Relaxed point defects in ZnInAlO4 (Cmcm)

Each is one defect in a periodic cell, named by the atoms that it adds and removes. Nearby atoms may have rearranged, and its site needn't be the most stable one. Unless it was free, the lattice is the bulk crystal's, which may come from another functional.

O in place of one In atom (Al12In11O49Zn12, charge +1), loosely relaxed in r2SCAN:
84
Lattice="8.6564 -4.3984 0 0 8.7968 6.3475 0 -8.7968 6.3475" pbc="T T T"
O 4.369 -4.251 1.564
Al 5.756 -3.09 1.586
Zn 2.886 -1.432 1.598
O 7.017 -4.317 1.715
O 1.629 0.087 1.707
O 8.649 -6.489 3.035
O 5.757 -2.11 3.037
O 2.889 2.282 3.024
In 8.646 -4.362 3.062
In 2.902 -4.393 3.172
In 5.76 -0.002 3.16
O 5.74 -6.684 3.326
O 2.898 -2.283 3.317
O 0 2.151 3.304
Zn 0.002 5.774 4.587
O 7.302 -8.871 4.729
Al 0.014 -5.643 4.749
O 1.371 -4.465 4.731
O 1.506 -0.121 4.748
Zn 2.829 1.438 4.744
Zn 2.832 -7.381 4.758
Al 5.777 -5.69 4.76
O 4.413 -4.515 4.763
O 7.14 -4.517 4.756
Zn 5.784 -2.959 4.76
Zn 0.002 -2.903 4.761
Al 2.867 -1.297 4.757
Al 8.647 -1.313 4.764
O 4.235 -0.118 4.752
O 7.299 -0.108 4.769
Al 5.729 3.069 4.762
O 1.342 4.286 4.761
O 4.387 4.26 4.77
O 0.02 -6.554 6.214
O 5.754 -6.645 6.225
O 2.875 -2.249 6.218
O 0.012 2.128 6.207
O 5.85 2.113 6.223
O 2.824 6.519 6.218
In 5.815 -8.775 6.347
In 2.887 -4.367 6.34
In 8.65 -4.387 6.35
In 5.729 -0.013 6.348
In 2.882 4.384 6.337
O 0.001 6.722 6.432
O 0.014 8.038 6.378
O 5.791 -10.916 6.476
O 2.848 -6.51 6.463
O 8.64 -6.505 6.476
O 5.78 -2.12 6.486
O 2.917 2.266 6.474
O 4.283 -8.656 7.9
O 7.305 -8.652 7.945
Al 2.907 -7.49 7.917
Zn 0.007 -5.859 7.925
O 4.423 -4.271 7.924
O 1.377 -4.247 7.938
Al 0.009 -3.083 7.911
Al 5.78 -3.084 7.942
Zn 8.642 -1.463 7.92
Zn 2.835 -1.431 7.949
O 1.507 0.144 7.949
O 4.233 0.132 7.939
O 7.291 0.151 7.908
Al 2.87 1.311 7.937
O 1.342 4.551 7.902
Zn 5.831 -5.822 7.954
O 7.15 -4.25 7.96
Al 8.644 1.268 8.039
Zn 5.761 2.963 7.955
O 8.655 -6.477 9.334
O 5.795 -2.116 9.398
O 2.866 2.287 9.387
In 2.905 -4.398 9.508
In 5.746 0 9.518
In 0.009 0.042 9.64
O 5.739 -6.69 9.658
O 2.921 -2.294 9.656
O 0.004 2.17 9.66
O 7.055 -4.555 11.029
O 1.622 -0.148 11.015
Zn 5.874 -2.979 11.118
Al 2.942 -1.326 11.103
O 4.283 -0.134 11.135

O in place of one In atom (Al12In11O49Zn12, charge -1, atomic moments summing to 1.8 μB), loosely relaxed in r2SCAN:
84
Lattice="8.6564 -4.3984 0 0 8.7968 6.3475 0 -8.7968 6.3475" pbc="T T T"
O 4.357 -4.243 1.575
Al 5.749 -3.076 1.607
Zn 2.891 -1.424 1.588
O 1.649 0.1 1.747
O 6.996 -4.302 1.754
O 8.648 -6.493 3.032
O 2.901 2.299 3.05
In 8.651 -4.356 3.051
O 5.74 -2.097 3.059
In 2.901 -4.395 3.176
In 5.759 0.001 3.159
O 5.754 -6.686 3.319
O 2.886 -2.285 3.316
O 8.65 -2.239 3.288
Zn 0.004 5.787 4.58
O 7.303 -8.866 4.715
O 1.375 -4.469 4.728
Al 8.646 -1.308 4.744
Al 5.732 3.081 4.747
Zn 2.783 -7.365 4.798
Zn 8.652 -7.311 4.758
Al 0.01 -5.661 4.75
Al 5.787 -5.705 4.76
O 4.426 -4.522 4.766
O 7.144 -4.52 4.764
Zn 5.79 -2.961 4.768
Al 2.866 -1.306 4.756
O 1.509 -0.127 4.765
O 4.227 -0.119 4.76
O 7.301 -0.102 4.77
Zn 2.828 1.445 4.761
O 1.338 4.29 4.76
O 4.375 4.259 4.778
O 8.636 -10.976 6.165
O 5.813 -6.658 6.217
O 2.901 -2.264 6.214
O 0.002 2.125 6.18
O 5.809 2.125 6.214
O 2.798 6.525 6.205
In 5.812 -8.781 6.343
In 2.89 -4.386 6.346
In 5.724 0.007 6.344
In 2.888 4.406 6.341
In 8.652 -4.399 6.351
O 8.645 2.251 6.442
O 0.012 7.989 6.411
O 5.718 -10.905 6.505
O 2.92 -6.498 6.499
O 0.026 -2.117 6.476
O 5.791 -2.103 6.494
O 2.882 2.283 6.492
O 4.288 -8.646 7.912
O 7.304 -8.649 7.944
Al 2.907 -7.475 7.944
Zn 0.003 -5.912 7.868
Zn 5.829 -5.833 7.947
O 1.384 -4.252 7.939
O 4.44 -4.267 7.927
O 7.153 -4.242 7.939
Al 0.015 -3.095 7.908
Al 5.787 -3.076 7.948
Zn 8.643 -1.472 7.898
Zn 2.825 -1.432 7.943
O 4.228 0.139 7.937
O 7.286 0.147 7.904
O 1.513 0.15 7.933
Zn 5.765 2.974 7.948
O 1.337 4.538 7.907
Al 2.868 1.324 7.951
Al 8.644 1.256 8.045
O 0.011 -2.078 9.321
O 5.789 -2.11 9.401
O 2.885 2.289 9.403
In 2.916 -4.398 9.506
In 5.74 0.002 9.526
O 2.925 -2.301 9.646
In 0.003 0.055 9.648
O 0.008 2.182 9.634
O 5.753 -6.7 9.656
O 7.036 -4.547 10.973
O 1.633 -0.144 10.959
Zn 5.916 -2.952 11.149
Al 2.932 -1.322 11.091
O 4.285 -0.139 11.136

O in place of one In atom (Al12In11O49Zn12, charge -3), loosely relaxed in r2SCAN:
84
Lattice="8.6564 -4.3984 0 0 8.7968 6.3475 0 -8.7968 6.3475" pbc="T T T"
Zn 2.587 -1.433 1.419
O 4.316 -4.242 1.565
Al 5.701 -3.075 1.642
O 6.941 -4.283 1.778
O 1.728 0.231 1.914
In 8.629 -4.432 2.974
O 5.696 -2.1 3.095
O 2.999 2.343 3.104
O 8.53 -6.574 3.182
In 2.872 -4.371 3.158
O 2.825 -2.252 3.216
In 5.757 -0.002 3.153
O 5.699 -6.667 3.273
O 8.632 -2.267 3.274
Zn 0.059 5.836 4.607
Al 0.02 -5.686 4.732
Al 5.786 -5.698 4.715
O 1.387 -4.488 4.741
O 4.43 -4.506 4.748
Al 2.85 -1.299 4.672
Al 8.631 -1.307 4.708
O 4.216 -0.122 4.747
O 7.271 -0.131 4.74
Al 5.746 3.093 4.724
O 1.348 4.26 4.712
O 7.298 -8.918 4.759
O 7.14 -4.51 4.765
Zn 5.822 -2.948 4.8
O 1.496 -0.122 4.775
Zn 2.832 1.445 4.788
O 4.38 4.274 4.771
Zn 8.639 -7.365 4.861
Zn 2.708 -7.349 4.854
O 0.11 -6.626 6.125
O 2.898 -2.272 6.133
O 2.933 6.485 6.08
O 5.876 -6.653 6.173
O 8.616 -2.25 6.167
O 5.606 2.115 6.171
In 5.792 -8.792 6.347
In 2.911 -4.393 6.334
In -0.001 0.017 6.34
In 5.748 0.023 6.345
O 8.287 1.958 6.345
In 2.862 4.4 6.327
O 5.78 -10.9 6.545
O 3.012 -6.487 6.54
O 0.056 -2.108 6.535
O 5.773 -2.093 6.527
O 2.79 2.287 6.524
O 0.526 7.312 7.125
Zn 0.016 -5.994 7.838
O 7.336 -8.686 7.937
O 4.347 -8.614 7.903
Zn 5.863 -5.831 7.911
O 1.414 -4.272 7.927
O 4.464 -4.261 7.912
O 7.166 -4.232 7.937
Al 0.037 -3.132 7.931
Zn 2.808 -1.416 7.855
Zn 8.631 -1.404 7.883
O 4.206 0.144 7.932
O 1.495 0.155 7.932
Zn 5.773 2.985 7.88
O 1.317 4.562 7.919
Al 3 -7.444 8.009
Al 5.8 -3.066 7.979
O 7.251 0.136 7.976
Al 2.849 1.332 7.985
Al 8.625 1.369 8.009
O 0.038 -2.094 9.313
O 5.775 -2.115 9.434
O 2.855 2.301 9.434
In 2.941 -4.372 9.505
In 5.749 0.013 9.534
O 5.803 -6.69 9.625
O 2.935 -2.277 9.561
O 8.655 -2.215 9.601
In -0.001 0.042 9.686
O 1.658 -0.145 10.916
O 7.03 -4.538 10.966
Al 2.953 -1.299 11.013
O 4.305 -0.121 11.116
Zn 5.915 -2.964 11.192

O in place of one In atom (Al12In11O49Zn12, charge -2, atomic moments summing to 0.9 μB), loosely relaxed in r2SCAN:
84
Lattice="8.6564 -4.3984 0 0 8.7968 6.3475 0 -8.7968 6.3475" pbc="T T T"
O 4.345 -4.241 1.576
Al 5.756 -3.093 1.603
Zn 2.881 -1.39 1.589
O 7.004 -4.304 1.725
O 1.693 0.157 1.822
In 8.647 -4.38 3.016
O 8.579 -6.522 3.054
O 5.725 -2.109 3.054
O 2.946 2.327 3.076
In 2.89 -4.383 3.17
In 5.749 -0.011 3.157
O 5.722 -6.676 3.315
O 2.863 -2.276 3.312
O 8.653 -2.247 3.289
Zn 8.602 1.378 4.469
O 7.301 -8.882 4.736
Zn 8.65 -7.336 4.749
O 1.383 -4.476 4.738
Al 8.638 -1.312 4.738
O 7.263 -0.144 4.749
O 1.322 4.298 4.741
Zn 2.751 -7.344 4.818
Al 0.013 -5.669 4.753
Al 5.784 -5.701 4.755
O 4.428 -4.51 4.767
O 7.142 -4.513 4.758
Zn 5.8 -2.953 4.769
Al 2.851 -1.301 4.755
O 1.497 -0.122 4.774
O 4.215 -0.123 4.761
Zn 2.826 1.447 4.77
Al 5.735 3.095 4.753
O 4.364 4.267 4.787
O 0.023 -6.601 6.155
O 5.841 -6.646 6.218
O 2.895 -2.257 6.216
O 8.64 -2.262 6.186
O 5.698 2.112 6.21
O 2.866 6.536 6.199
In 5.807 -8.785 6.341
In 2.901 -4.382 6.348
O 8.305 1.964 6.293
In 2.876 4.405 6.339
In 8.644 -4.393 6.352
O 0.036 -2.118 6.45
In 5.719 0.004 6.358
O 5.722 -10.899 6.515
O 2.965 -6.483 6.518
O 5.78 -2.109 6.501
O 2.833 2.285 6.502
O 0.626 7.233 6.84
O 7.316 -8.665 7.939
O 4.313 -8.625 7.914
Zn 0.021 -5.948 7.858
O 1.396 -4.257 7.932
O 4.446 -4.263 7.931
O 7.153 -4.234 7.942
Al 0.022 -3.114 7.865
Zn 2.791 -1.421 7.947
Zn 8.622 -1.44 7.904
O 4.204 0.138 7.946
O 1.491 0.161 7.932
Zn 5.775 2.979 7.935
O 1.328 4.55 7.906
Al 2.936 -7.449 7.973
Zn 5.845 -5.829 7.956
Al 5.786 -3.07 7.963
O 7.257 0.129 7.951
Al 2.85 1.331 7.966
Al 8.631 1.309 7.977
O 0.017 -2.063 9.243
O 5.766 -2.108 9.413
O 2.87 2.306 9.408
In 2.921 -4.38 9.514
In 5.739 0.008 9.539
O 2.913 -2.292 9.647
O 8.652 -2.206 9.629
O 5.782 -6.706 9.666
In 8.652 -4.338 9.687
O 1.652 -0.12 10.918
O 7.027 -4.547 10.971
Al 2.925 -1.286 11.078
O 4.296 -0.125 11.14
Zn 5.93 -2.958 11.163

Zn in place of one O atom (Al12In12O47Zn13, charge +2), loosely relaxed in r2SCAN:
84
Lattice="8.6564 -4.3984 0 0 8.7968 6.3475 0 -8.7968 6.3475" pbc="T T T"
In 0.013 0.006 0.013
O 4.331 -4.369 1.587
O 7.093 -4.217 1.586
Al 5.578 -3.177 1.581
Zn 7.532 -1.762 1.597
Zn 2.803 -1.498 1.587
O 1.552 0.118 1.585
O 0.043 -2.113 3.026
O 5.869 -2.101 2.954
O 2.846 2.31 2.97
O 0.073 2.22 3.145
In 2.831 -4.417 3.183
In 0.014 0.004 3.16
In 5.715 0.086 3.215
O 5.824 -6.67 3.321
O 2.964 -2.291 3.313
Al 5.804 -5.672 4.743
O 4.452 -4.479 4.72
O 7.167 -4.484 4.738
Zn 0 -2.941 4.749
Zn 5.822 -2.911 4.738
Al 2.889 -1.291 4.744
O 1.533 -0.102 4.723
O 7.298 -0.124 4.714
Zn 2.873 1.476 4.739
Al 0.022 3.115 4.695
O 1.388 4.29 4.707
O 7.298 -8.921 4.804
Zn 2.873 -7.321 4.772
Al 0.02 -5.683 4.831
O 1.387 -4.509 4.813
O 4.238 -0.096 4.754
Al 5.804 3.125 4.781
O 4.453 4.317 4.8
Zn 0.001 5.857 4.763
O 5.748 -6.608 6.211
O 2.884 -2.224 6.215
O 5.827 2.128 6.203
O 0.023 2.151 6.153
O 2.967 6.506 6.208
In 5.716 -8.714 6.303
In 3.03 -4.304 6.309
In 0.04 0.026 6.34
In 5.786 0.014 6.349
In 2.831 4.379 6.337
O 0.073 -6.572 6.386
O 2.849 -6.488 6.541
O 0.022 -2.124 6.486
O 5.786 -2.097 6.463
O 2.904 2.279 6.463
O 0.049 6.684 6.487
O 5.872 -10.899 6.558
O 4.273 -8.719 7.933
O 7.208 -8.599 7.933
Al 2.962 -7.556 7.93
Al 8.581 -7.469 7.93
Zn 5.834 -5.788 7.935
Zn 1.239 -5.568 7.931
O 4.478 -4.224 7.933
O 7.187 -4.226 7.933
Al 5.834 -3.036 7.929
Zn 2.901 -1.392 7.935
O 7.304 0.118 7.933
O 1.539 0.162 7.933
O 4.269 0.159 7.933
Al 2.907 1.337 7.931
Al 8.651 1.305 7.93
Zn 0.003 2.927 7.939
Zn 5.775 2.901 7.936
O 1.349 4.52 7.934
O 0.018 -2.124 9.374
O 5.781 -2.097 9.396
O 2.9 2.28 9.397
In 0.04 0.023 9.526
In 5.785 0.014 9.517
In 3.034 -4.307 9.557
O 5.742 -6.607 9.659
O 2.879 -2.228 9.653
O 0.02 2.148 9.722
O 7.168 -4.484 11.128
Zn 5.826 -2.91 11.122
Al 2.889 -1.293 11.124
O 1.533 -0.103 11.144
O 4.238 -0.098 11.111

Zn in place of one O atom (Al12In12O47Zn13, charge +4), loosely relaxed in r2SCAN:
84
Lattice="8.6564 -4.3984 0 0 8.7968 6.3475 0 -8.7968 6.3475" pbc="T T T"
Al 5.74 -3.21 1.501
O 4.442 -4.394 1.587
O 7.135 -4.352 1.579
O 1.488 0.018 1.569
Zn 2.828 -1.521 1.671
O 0.147 -2.114 2.87
O 6.011 -2.117 2.865
O 3.024 2.336 2.933
In 2.925 -4.426 3.127
In 0.008 -0.026 3.161
In 5.726 -0.034 3.189
O 0.151 2.101 3.327
O 3.042 -2.359 3.396
O 6.01 -6.758 3.498
Zn 8.184 -7.234 4.476
Zn 0.022 5.857 4.506
Zn 5.932 -2.924 4.648
O 4.526 -4.55 4.696
O 7.307 -0.151 4.668
O 1.587 -0.118 4.711
Zn 2.94 1.431 4.716
Al 5.893 3.029 4.729
O 1.408 4.287 4.701
O 7.276 -8.973 4.82
Zn 2.894 -7.351 4.759
O 7.204 -4.505 4.77
Al 2.885 -1.349 4.814
O 4.272 -0.172 4.77
Al 0.047 3.105 4.761
O 4.515 4.197 4.764
Al 8.643 -10.16 4.908
Al 5.874 -5.709 4.903
O 1.272 -4.485 5.181
In 3.178 -4.331 6.213
O 5.831 2.065 6.188
In 5.677 -8.86 6.346
O 8.408 -6.408 6.337
O 2.692 -2.303 6.31
O 8.625 -2.202 6.251
In 5.836 -0.072 6.346
In 0.141 0.116 6.306
In 8.634 4.307 6.34
O 3.002 6.482 6.284
O 0.071 6.583 6.299
O 0.037 -6.705 6.386
O 5.721 -2.239 6.431
O 2.898 2.259 6.431
In 2.922 4.358 6.363
O 5.863 -10.97 6.451
O 5.871 -6.591 6.506
O 3.01 -6.461 6.527
Zn 0.435 -3.689 6.823
O 7.343 -8.525 7.812
Al 0.047 5.676 7.789
Al 2.684 -7.534 7.895
Al 7.32 -6.459 7.91
O 7.184 -4.49 7.909
Al 5.873 -3.215 7.891
O 4.296 0.123 7.939
O 7.325 0.115 7.935
O 1.583 0.181 7.923
Al 2.96 1.34 7.911
O 1.408 4.496 7.942
O 4.199 -8.616 7.961
Zn 4.705 -6.147 8.044
O 4.333 -4.215 7.973
Zn 2.889 -1.405 8.014
Zn 5.838 2.816 8.003
Zn 0.028 2.954 8.02
Zn 7.986 -10.462 8.071
O 0.023 -2.087 9.119
O 5.869 -2.213 9.322
O 2.979 2.289 9.395
O 5.999 -6.645 9.458
In 5.777 -0.1 9.508
In 0.144 0.035 9.536
In 3.007 -4.321 9.682
O 2.863 -2.267 9.72
O 0.112 2.149 9.763
O 7.217 -4.561 11.054
Zn 5.865 -3.002 11.063
O 4.262 -0.124 11.117
Al 2.904 -1.325 11.199
O 1.581 -0.108 11.172

Zn in place of one O atom (Al12In12O47Zn13, charge +3, atomic moments summing to 0.6 μB), loosely relaxed in r2SCAN:
84
Lattice="8.6564 -4.3984 0 0 8.7968 6.3475 0 -8.7968 6.3475" pbc="T T T"
O 4.394 -4.356 1.57
O 7.108 -4.357 1.571
Al 5.746 -3.19 1.574
Zn 2.832 -1.605 1.572
O 1.439 -0.043 1.571
O 4.162 0.054 1.572
O 5.833 -2.209 3.021
O 3.041 2.207 2.952
O 0.006 -2.169 3.066
In 2.906 -4.468 3.169
In 8.593 -4.447 3.156
In 5.688 -0.108 3.157
O 0.096 2.118 3.218
O 5.774 -6.669 3.388
O 2.947 -2.342 3.358
Al 5.811 3.062 4.611
Zn 2.935 -7.383 4.747
Al 8.654 -1.321 4.683
O 1.543 -0.134 4.715
O 7.291 -0.142 4.664
Zn 2.936 1.414 4.749
Zn 8.647 1.441 4.669
O 1.362 4.262 4.696
Al 8.653 -10.117 4.798
O 7.29 -8.938 4.821
Zn 8.645 -7.355 4.82
O 4.4 -4.599 4.849
O 1.36 -4.534 4.788
O 7.13 -4.516 4.795
Zn 5.723 -2.987 4.778
Al 2.878 -1.338 4.783
O 4.273 -0.183 4.783
Al 5.812 -5.737 4.866
O 5.773 2.126 6.087
O 2.952 6.457 6.131
O 8.581 -2.229 6.177
In 5.688 -8.905 6.331
O 0.099 -6.678 6.265
In 2.826 -4.42 6.336
O 2.82 -2.241 6.337
In 5.901 0.028 6.303
In 0.061 0.088 6.277
In 2.906 4.331 6.317
In 8.591 4.352 6.333
O 5.961 -6.662 6.434
O 0.01 6.63 6.422
O 5.842 -11.004 6.477
O 3.046 -6.588 6.547
O 2.839 2.214 6.474
O 8.624 -6.491 6.572
O 5.703 -2.18 6.563
Zn 8.275 -10.208 7.916
O 7.162 -8.593 7.917
Al 2.698 -7.65 7.923
Al 7.355 -6.71 7.918
Zn 4.719 -6.155 7.905
O 7.23 -4.535 7.917
O 4.406 -4.232 7.917
Al 5.968 -3.307 7.921
Zn 1.46 -2.024 7.924
Zn 4.005 -1.735 7.912
O 1.515 0.077 7.92
O 7.338 0.129 7.916
O 4.385 0.184 7.916
Al 2.909 1.22 7.92
Zn 5.754 2.854 7.912
Zn 0.102 2.989 7.91
O 1.411 4.547 7.917
Al 0.038 5.719 7.918
O 8.617 -6.488 9.268
O 5.698 -2.181 9.279
O 5.955 -6.66 9.389
O 2.838 2.212 9.368
In 2.828 -4.424 9.497
O 2.819 -2.241 9.495
In 5.9 0.027 9.529
O 8.578 -2.223 9.649
In 0.059 0.093 9.558
O 4.4 -4.597 10.986
O 7.129 -4.514 11.04
Zn 5.72 -2.986 11.069
Al 2.878 -1.339 11.05
O 4.273 -0.182 11.052
O 1.544 -0.133 11.121

Zn in place of one Al atom (Al11In12O48Zn13, charge -1), relaxed in r2SCAN:
84
Lattice="8.6564 -4.3984 0 0 8.7968 6.3475 0 -8.7968 6.3475" pbc="T T T"
O 4.403 -4.279 1.587
O 7.116 -4.266 1.586
Al 5.76 -3.085 1.587
Zn 2.871 -1.443 1.587
O 1.516 0.135 1.586
O 8.644 -6.499 3.011
O 5.721 -2.14 3.044
O 2.904 2.261 3.043
In 2.886 -4.402 3.178
In 8.652 -4.384 3.171
In 5.775 -0.01 3.165
O 5.771 -6.681 3.311
O 2.857 -2.282 3.312
O 8.645 -2.276 3.308
O 7.295 -8.935 4.744
Zn 8.654 -7.358 4.718
O 1.36 -4.537 4.748
O 7.106 -4.495 4.734
O 1.551 -0.094 4.731
Zn 2.903 -7.343 4.757
Al -0.001 -5.711 4.769
Al 5.781 -5.711 4.762
O 4.406 -4.539 4.763
Zn 5.751 -2.947 4.768
Al 2.875 -1.31 4.76
O 4.25 -0.138 4.76
O 7.295 -0.138 4.777
Zn 2.904 1.455 4.763
Al 0 3.086 4.752
Al 5.781 3.086 4.758
O 1.361 4.26 4.773
O 4.406 4.258 4.758
Zn 0.001 5.838 4.802
O 8.644 -11.073 6.214
O 5.773 -6.682 6.204
O 2.918 -2.282 6.203
O 0.012 2.13 6.209
O 5.772 2.116 6.209
O 2.857 6.514 6.209
In 8.652 -13.181 6.349
O 0.022 -2.02 6.327
In 0.004 0.026 6.326
In 5.765 -0.007 6.345
In 2.887 4.395 6.342
In 5.775 -8.809 6.357
In 2.883 -4.411 6.359
O 5.722 -10.937 6.476
O 2.907 -6.536 6.477
O 5.788 -2.121 6.491
O 2.899 2.277 6.491
O 8.646 2.298 6.51
O 7.203 -8.783 7.935
O 4.218 -8.683 7.934
Al 2.88 -7.484 7.934
Zn 8.654 -7.403 7.934
Zn 5.836 -5.865 7.934
Zn 0 -5.784 7.935
O 1.453 -4.383 7.936
O 4.447 -4.29 7.934
O 7.147 -4.258 7.933
Al 5.777 -3.094 7.933
Zn 2.824 -1.473 7.933
Zn 8.654 -1.448 7.934
O 1.534 0.137 7.934
O 4.244 0.116 7.933
O 7.298 0.127 7.934
Al 2.896 1.305 7.934
Al 8.654 1.313 7.934
Zn 5.778 2.951 7.934
O 1.354 4.526 7.933
O 5.785 -2.122 9.377
O 2.897 2.276 9.377
In 2.885 -4.412 9.509
O 0.013 -2.02 9.541
In 0.005 0.027 9.541
In 5.765 -0.007 9.522
O 5.769 -6.682 9.663
O 2.914 -2.281 9.663
O 0.01 2.13 9.659
O 7.105 -4.496 11.133
Zn 5.752 -2.948 11.1
Al 2.875 -1.31 11.108
O 1.55 -0.096 11.135
O 4.25 -0.138 11.108

Zn in place of one In atom (Al12In11O48Zn13, charge -1), relaxed in r2SCAN:
84
Lattice="8.6564 -4.3984 0 0 8.7968 6.3475 0 -8.7968 6.3475" pbc="T T T"
O 4.414 -4.275 1.588
O 7.126 -4.263 1.582
Al 5.781 -3.09 1.582
Zn 2.825 -1.433 1.567
O 1.53 0.134 1.579
O 5.767 -2.121 3.038
O 2.886 2.281 3.035
O 0.001 -2.13 3.052
In 0 0.002 3.107
In 2.888 -4.401 3.166
In 5.772 -0.003 3.165
O 5.776 -6.679 3.298
O 2.882 -2.281 3.3
O 8.655 -2.265 3.298
Al 5.775 -5.714 4.748
Al 2.877 -1.314 4.748
Al 0 3.1 4.746
O 7.3 -8.94 4.767
Zn 2.813 -7.366 4.774
Zn 8.654 -7.365 4.769
Al 0.001 -5.742 4.769
O 1.361 -4.542 4.764
O 4.419 -4.525 4.758
O 7.136 -4.531 4.751
Zn 5.787 -2.955 4.759
O 1.522 -0.128 4.751
O 4.24 -0.135 4.756
O 7.296 -0.118 4.76
Zn 2.883 1.448 4.758
Al 5.786 3.086 4.76
O 1.359 4.281 4.764
O 4.411 4.26 4.755
Zn 0.003 5.898 4.811
O 0.008 -6.748 6.181
O 5.791 -6.675 6.202
O 2.885 -2.277 6.202
O 8.646 -2.274 6.194
O 5.741 2.105 6.201
O 2.895 6.506 6.202
In 5.755 -8.799 6.347
In 2.891 -4.398 6.347
In 0.001 -0.001 6.344
In 5.767 -0.001 6.345
In 2.901 4.397 6.347
O 5.76 -10.908 6.488
O 2.915 -6.506 6.488
O 0.011 -2.127 6.495
O 5.773 -2.122 6.489
O 2.866 2.274 6.487
O 8.648 2.347 6.508
Zn 8.655 -10.298 7.88
O 4.243 -8.662 7.935
O 7.299 -8.681 7.926
Al 2.87 -7.487 7.929
Zn 5.774 -5.848 7.932
O 1.361 -4.283 7.928
O 4.419 -4.264 7.934
O 7.136 -4.272 7.938
Al 0.001 -3.101 7.945
Al 5.781 -3.086 7.943
Zn 2.871 -1.445 7.933
O 1.521 0.13 7.939
O 4.238 0.124 7.933
O 7.297 0.14 7.927
Al 2.882 1.314 7.941
Zn 0.004 2.963 7.921
Zn 5.84 2.965 7.914
O 1.357 4.538 7.924
Al 0.001 5.74 7.921
O 0 -2.135 9.393
O 5.775 -2.12 9.391
O 2.883 2.278 9.391
In 2.886 -4.398 9.521
In 5.769 -0.001 9.523
In 0.001 -0.005 9.583
O 0 2.127 9.638
O 5.769 -6.681 9.655
O 2.889 -2.28 9.653
O 7.125 -4.534 11.109
Zn 5.835 -2.969 11.123
Al 2.877 -1.311 11.109
O 1.531 -0.138 11.108
O 4.244 -0.126 11.103
Zn 0 -0.001 12.693

Al in place of one O atom (Al13In12O47Zn12, charge +1), loosely relaxed in r2SCAN:
84
Lattice="8.6564 -4.3984 0 0 8.7968 6.3475 0 -8.7968 6.3475" pbc="T T T"
Al 5.693 -3.097 1.526
O 4.37 -4.259 1.568
O 7.125 -4.212 1.577
Zn 2.815 -1.519 1.634
O 1.469 0.046 1.616
O 4.192 0.08 1.613
Zn 7.968 -1.581 1.794
O 5.96 -2.029 2.892
O 2.892 2.265 3.021
O 0.04 -2.173 3.078
In 0.013 -0.058 3.191
In 5.717 0.095 3.189
O 5.838 -6.646 3.268
In 2.877 -4.379 3.272
O 2.931 -2.263 3.39
O 8.642 -2.339 3.401
O 4.692 -4.353 4.487
Zn 6.13 -2.88 4.639
Al 8.358 -10.157 4.685
Zn 2.867 -7.398 4.722
Al 5.856 -5.679 4.707
Al 2.905 -1.174 4.748
O 1.55 -0.031 4.726
O 4.279 -0.035 4.745
O 7.162 -8.868 4.781
Zn 8.624 -7.371 4.807
O 1.153 -4.687 4.801
O 7.268 -4.577 4.813
O 7.269 -0.182 4.776
Zn 8.599 1.416 4.804
Zn 2.895 1.544 4.785
Al 0.019 3.076 4.812
Al 5.749 3.122 4.773
O 4.349 4.249 4.761
O 1.346 4.265 4.779
O 5.646 -6.608 6.175
O 5.759 2.114 6.197
O 2.899 6.514 6.25
In 5.641 -8.747 6.343
O 0.047 -6.465 6.311
In 3.644 -3.829 6.324
O 8.611 -2.289 6.255
O 2.873 -1.885 6.298
In 2.852 4.404 6.346
O 5.822 -10.895 6.444
In 0.127 -0.026 6.379
In 5.763 -0.028 6.366
In 8.622 4.381 6.368
O 2.67 -6.728 6.501
Al 1.578 -5.331 6.482
O 0.016 -2.173 6.535
O 5.681 -2.247 6.464
O 2.842 2.301 6.518
O 8.645 2.258 6.519
O 7.169 -8.585 7.913
Zn 5.833 -5.822 7.922
O 7.246 -4.283 7.929
O 7.298 0.089 7.927
Zn 5.727 2.968 7.898
Al 2.826 -7.586 7.998
Al 8.646 -7.569 7.967
Al 5.964 -3.046 8.028
O 1.543 0.185 8.024
O 4.265 0.199 7.956
Al 8.64 1.282 7.962
Al 2.895 1.363 7.969
Zn 0.068 2.94 7.966
O 1.371 4.526 8.001
Zn 2.887 -1.346 8.086
O 4.639 -4.214 8.216
In 2.752 -4.415 9.382
O 0.062 -2.192 9.408
O 5.868 -2.033 9.429
O 2.913 2.323 9.424
In 5.742 0.061 9.51
In 8.64 -4.469 9.557
O 5.838 -6.619 9.662
O 2.917 -2.306 9.708
O 8.617 -2.349 9.66
Zn 5.554 -2.953 11.078
O 1.474 -0.156 11.15
O 4.182 -0.137 11.094
O 7.109 -4.478 11.15
Al 2.833 -1.335 11.15
